Relaxed surfaces of VFe14Al (Cmmm)

Miller indices refer to the conventional cell with roughly a = 5.7 Å, b = 8.0 Å, c = 8.0 Å. A slab's termination, or an adsorbate's site, needn't be the most stable one. Unless it was free, the lattice is the bulk crystal's, which may come from another functional.

A (111) slab (3 Al, 42 Fe and 3 V atoms, net moment 95.3 μB), relaxed in RPBE with the first 24 atoms held:
48
Lattice="5.0075 0 0 1.5934 9.4048 0 0 0 24.8418" pbc="T T F"
Al 3.327 1.188 5.85
Fe 3.325 8.258 6.049
Fe 0.818 1.18 6.1
Fe 4.912 3.492 6.066
Fe 2.398 3.552 6.103
Fe 1.618 5.889 6.072
Fe 4.13 5.883 6.083
Fe 5.822 8.207 6.089
Fe 2.448 7.044 8.049
Fe 2.521 0.02 8.061
V 5.008 0.009 8.072
Fe 1.659 2.345 8.08
Fe 4.14 2.343 8.091
Fe 3.294 4.694 8.095
Fe 5.795 4.696 8.08
Fe 4.944 7.054 8.11
Fe 3.334 1.135 10.146
Fe 0.841 1.184 10.135
Fe 2.504 3.504 10.137
Fe 5.008 3.504 10.137
Fe 4.166 5.825 10.139
Fe 1.673 5.873 10.128
Al 3.3 8.207 10.137
Fe 5.804 8.207 10.137
Fe 1.704 2.311 12.181
Fe 4.207 2.311 12.176
Fe 0.833 4.647 12.155
Fe 3.329 4.658 12.206
Fe 2.492 7.004 12.184
V 4.995 7.008 12.18
Fe 1.671 9.361 12.157
Fe 4.167 9.377 12.205
Fe 0.903 1.109 14.226
Fe 3.41 1.116 14.23
Fe 5.091 3.478 14.237
Al 1.68 5.808 14.243
Fe 3.331 8.144 14.236
Fe 5.85 8.198 14.226
Fe 2.574 3.441 14.257
Fe 4.187 5.802 14.264
Fe 5.092 6.981 16.206
Fe 4.193 9.319 16.242
Fe 1.731 2.249 16.259
Fe 4.252 2.271 16.253
Fe 0.851 4.577 16.311
V 3.37 4.604 16.279
Fe 2.589 7.021 16.297
Fe 1.695 9.339 16.267

A (111) slab with O added as an adsorbate (6 Al, 84 Fe, 1 O and 6 V atoms, net moment 191.1 μB), relaxed in RPBE with the first 48 atoms held:
97
Lattice="-3.4142 9.4048 0 -10.0151 0 0 0 0 24.8418" pbc="T T F"
Al -6.688 1.188 5.85
Al -1.681 1.188 5.85
Fe -11.698 8.258 6.049
Fe -6.69 8.258 6.049
Fe -9.198 1.18 6.1
Fe -4.19 1.18 6.1
Fe -10.111 3.492 6.066
Fe -5.103 3.492 6.066
Fe -7.618 3.552 6.103
Fe -2.61 3.552 6.103
Fe -10.893 5.883 6.083
Fe -8.397 5.889 6.072
Fe -5.885 5.883 6.083
Fe -3.389 5.889 6.072
Fe -9.2 8.207 6.089
Fe -4.193 8.207 6.089
Fe -7.567 7.044 8.049
Fe -2.559 7.044 8.049
V -10.014 0.009 8.072
Fe -7.494 0.02 8.061
V -5.007 0.009 8.072
Fe -2.487 0.02 8.061
Fe -8.357 2.345 8.08
Fe -5.875 2.343 8.091
Fe -3.349 2.345 8.08
Fe -0.867 2.343 8.091
Fe -9.227 4.696 8.08
Fe -6.721 4.694 8.095
Fe -4.22 4.696 8.08
Fe -1.714 4.694 8.095
Fe -10.079 7.054 8.11
Fe -5.071 7.054 8.11
Fe -6.681 1.135 10.146
Fe -1.673 1.135 10.146
Fe -9.174 1.184 10.135
Fe -4.166 1.184 10.135
Fe -10.015 3.504 10.137
Fe -7.511 3.504 10.137
Fe -5.008 3.504 10.137
Fe -2.504 3.504 10.137
Fe -10.856 5.825 10.139
Fe -5.849 5.825 10.139
Fe -8.342 5.873 10.128
Fe -3.334 5.873 10.128
Al -11.722 8.207 10.137
Fe -9.218 8.207 10.137
Al -6.715 8.207 10.137
Fe -4.211 8.207 10.137
Fe -10.809 2.317 12.18
Fe -8.308 2.319 12.185
Fe -5.807 2.312 12.17
Fe -3.3 2.309 12.179
Fe -9.185 4.646 12.156
Fe -4.178 4.646 12.151
Fe -11.696 4.66 12.2
Fe -6.687 4.658 12.213
Fe -12.535 7.007 12.178
V -10.029 7.011 12.175
Fe -7.521 7.006 12.184
V -5.024 7.003 12.185
Fe -13.357 9.366 12.154
Fe -10.858 9.384 12.198
Fe -8.347 9.361 12.152
Fe -5.852 9.37 12.211
Fe -9.115 1.114 14.219
Fe -6.606 1.119 14.216
Fe -4.101 1.103 14.219
Fe -1.597 1.118 14.227
Fe -4.92 3.469 14.224
Fe -10.839 5.805 14.25
Al -8.339 5.809 14.237
Al -3.332 5.808 14.228
Fe -11.699 8.154 14.219
Fe -9.177 8.2 14.216
Fe -4.172 8.199 14.223
Fe -2.427 3.441 14.254
Fe -9.928 3.492 14.254
Fe -7.429 3.454 14.282
Fe -5.84 5.785 14.292
Fe -6.695 8.136 14.251
Fe -8.275 2.23 16.234
Fe -5.752 2.25 16.235
Fe -9.985 7.021 16.18
Fe -4.905 6.976 16.194
Fe -10.831 9.323 16.226
Fe -5.825 9.32 16.236
Fe -3.27 2.243 16.254
Fe -10.774 2.274 16.25
V -11.644 4.615 16.272
Fe -4.129 4.559 16.283
Fe -12.437 7.022 16.276
Fe -13.328 9.341 16.263
Fe -8.319 9.335 16.261
V -6.548 4.543 16.369
Fe -9.178 4.575 16.377
Fe -7.43 7.02 16.352
O -7.784 5.435 17.432

A (111) slab with O added as an adsorbate (6 Al, 84 Fe, 1 O and 6 V atoms, net moment 191.2 μB), relaxed in RPBE with the first 48 atoms held:
97
Lattice="-3.4142 9.4048 0 -10.0151 0 0 0 0 24.8418" pbc="T T F"
Al -6.688 1.188 5.85
Al -1.681 1.188 5.85
Fe -11.698 8.258 6.049
Fe -6.69 8.258 6.049
Fe -9.198 1.18 6.1
Fe -4.19 1.18 6.1
Fe -10.111 3.492 6.066
Fe -5.103 3.492 6.066
Fe -7.618 3.552 6.103
Fe -2.61 3.552 6.103
Fe -10.893 5.883 6.083
Fe -8.397 5.889 6.072
Fe -5.885 5.883 6.083
Fe -3.389 5.889 6.072
Fe -9.2 8.207 6.089
Fe -4.193 8.207 6.089
Fe -7.567 7.044 8.049
Fe -2.559 7.044 8.049
V -10.014 0.009 8.072
Fe -7.494 0.02 8.061
V -5.007 0.009 8.072
Fe -2.487 0.02 8.061
Fe -8.357 2.345 8.08
Fe -5.875 2.343 8.091
Fe -3.349 2.345 8.08
Fe -0.867 2.343 8.091
Fe -9.227 4.696 8.08
Fe -6.721 4.694 8.095
Fe -4.22 4.696 8.08
Fe -1.714 4.694 8.095
Fe -10.079 7.054 8.11
Fe -5.071 7.054 8.11
Fe -6.681 1.135 10.146
Fe -1.673 1.135 10.146
Fe -9.174 1.184 10.135
Fe -4.166 1.184 10.135
Fe -10.015 3.504 10.137
Fe -7.511 3.504 10.137
Fe -5.008 3.504 10.137
Fe -2.504 3.504 10.137
Fe -10.856 5.825 10.139
Fe -5.849 5.825 10.139
Fe -8.342 5.873 10.128
Fe -3.334 5.873 10.128
Al -11.722 8.207 10.137
Fe -9.218 8.207 10.137
Al -6.715 8.207 10.137
Fe -4.211 8.207 10.137
Fe -10.813 2.317 12.176
Fe -8.312 2.312 12.187
Fe -5.808 2.312 12.172
Fe -3.304 2.312 12.177
Fe -9.186 4.648 12.16
Fe -4.178 4.647 12.152
Fe -11.696 4.662 12.202
Fe -6.69 4.658 12.203
Fe -12.533 7.007 12.185
V -10.03 7.007 12.181
Fe -7.531 6.998 12.184
V -5.022 7.008 12.182
Fe -13.352 9.367 12.161
Fe -10.856 9.381 12.202
Fe -8.345 9.361 12.152
Fe -5.847 9.379 12.199
Fe -9.109 1.119 14.243
Fe -6.608 1.121 14.224
Fe -4.105 1.112 14.213
Fe -1.599 1.122 14.22
Fe -2.442 3.445 14.248
Fe -9.942 3.492 14.245
Fe -4.941 3.488 14.237
Fe -5.838 5.807 14.249
Al -3.336 5.812 14.239
Fe -11.695 8.155 14.232
Fe -9.176 8.199 14.216
Fe -6.685 8.151 14.222
Fe -4.168 8.204 14.227
Fe -7.437 3.443 14.252
Fe -10.845 5.807 14.271
Al -8.352 5.788 14.267
Fe -5.725 2.238 16.237
Fe -10.798 2.271 16.233
Fe -9.951 7.008 16.197
Fe -7.422 7.043 16.249
Fe -4.932 6.97 16.202
Fe -10.835 9.336 16.239
Fe -5.826 9.323 16.237
Fe -8.299 2.258 16.312
Fe -3.283 2.251 16.253
Fe -4.182 4.575 16.298
V -1.678 4.62 16.272
Fe -12.445 7.032 16.291
Fe -8.319 9.341 16.251
Fe -13.33 9.35 16.256
Fe -9.282 4.623 16.393
V -6.647 4.626 16.369
O -7.885 3.773 17.441

A (111) slab (6 Al, 84 Fe and 6 V atoms, net moment 190.6 μB), relaxed in RPBE with the first 48 atoms held:
96
Lattice="-3.4142 9.4048 0 -10.0151 0 0 0 0 24.8418" pbc="T T F"
Al -6.688 1.188 5.85
Al -1.681 1.188 5.85
Fe -11.698 8.258 6.049
Fe -6.69 8.258 6.049
Fe -9.198 1.18 6.1
Fe -4.19 1.18 6.1
Fe -10.111 3.492 6.066
Fe -5.103 3.492 6.066
Fe -7.618 3.552 6.103
Fe -2.61 3.552 6.103
Fe -10.893 5.883 6.083
Fe -8.397 5.889 6.072
Fe -5.885 5.883 6.083
Fe -3.389 5.889 6.072
Fe -9.2 8.207 6.089
Fe -4.193 8.207 6.089
Fe -7.567 7.044 8.049
Fe -2.559 7.044 8.049
V -10.014 0.009 8.072
Fe -7.494 0.02 8.061
V -5.007 0.009 8.072
Fe -2.487 0.02 8.061
Fe -8.357 2.345 8.08
Fe -5.875 2.343 8.091
Fe -3.349 2.345 8.08
Fe -0.867 2.343 8.091
Fe -9.227 4.696 8.08
Fe -6.721 4.694 8.095
Fe -4.22 4.696 8.08
Fe -1.714 4.694 8.095
Fe -10.079 7.054 8.11
Fe -5.071 7.054 8.11
Fe -6.681 1.135 10.146
Fe -1.673 1.135 10.146
Fe -9.174 1.184 10.135
Fe -4.166 1.184 10.135
Fe -10.015 3.504 10.137
Fe -7.511 3.504 10.137
Fe -5.008 3.504 10.137
Fe -2.504 3.504 10.137
Fe -10.856 5.825 10.139
Fe -5.849 5.825 10.139
Fe -8.342 5.873 10.128
Fe -3.334 5.873 10.128
Al -11.722 8.207 10.137
Fe -9.218 8.207 10.137
Al -6.715 8.207 10.137
Fe -4.211 8.207 10.137
Fe -10.815 2.312 12.175
Fe -8.312 2.311 12.18
Fe -5.808 2.311 12.174
Fe -3.304 2.31 12.179
Fe -9.183 4.647 12.155
Fe -4.176 4.646 12.154
Fe -11.694 4.658 12.204
Fe -6.686 4.657 12.205
Fe -12.531 7.004 12.182
V -10.027 7.008 12.18
Fe -7.523 7.003 12.183
V -5.02 7.007 12.181
Fe -13.353 9.362 12.156
Fe -10.856 9.378 12.202
Fe -8.345 9.361 12.156
Fe -5.848 9.378 12.204
Fe -9.113 1.11 14.224
Fe -6.606 1.117 14.226
Fe -4.105 1.109 14.223
Fe -1.598 1.117 14.227
Fe -9.934 3.479 14.238
Fe -4.925 3.477 14.234
Al -8.335 5.808 14.246
Al -3.328 5.808 14.241
Fe -11.692 8.144 14.234
Fe -6.685 8.143 14.236
Fe -9.174 8.198 14.224
Fe -4.166 8.199 14.225
Fe -7.441 3.441 14.257
Fe -2.434 3.44 14.257
Fe -10.837 5.802 14.262
Fe -5.83 5.8 14.265
Fe -5.765 2.269 16.249
Fe -9.931 6.983 16.207
Fe -4.921 6.982 16.208
Fe -10.83 9.321 16.238
Fe -5.822 9.32 16.24
Fe -8.286 2.247 16.258
Fe -3.279 2.248 16.258
Fe -10.774 2.269 16.252
V -11.651 4.605 16.282
Fe -9.163 4.577 16.312
V -6.647 4.606 16.286
Fe -4.155 4.576 16.306
Fe -12.432 7.022 16.294
Fe -7.424 7.021 16.301
Fe -13.327 9.339 16.264
Fe -8.32 9.34 16.263
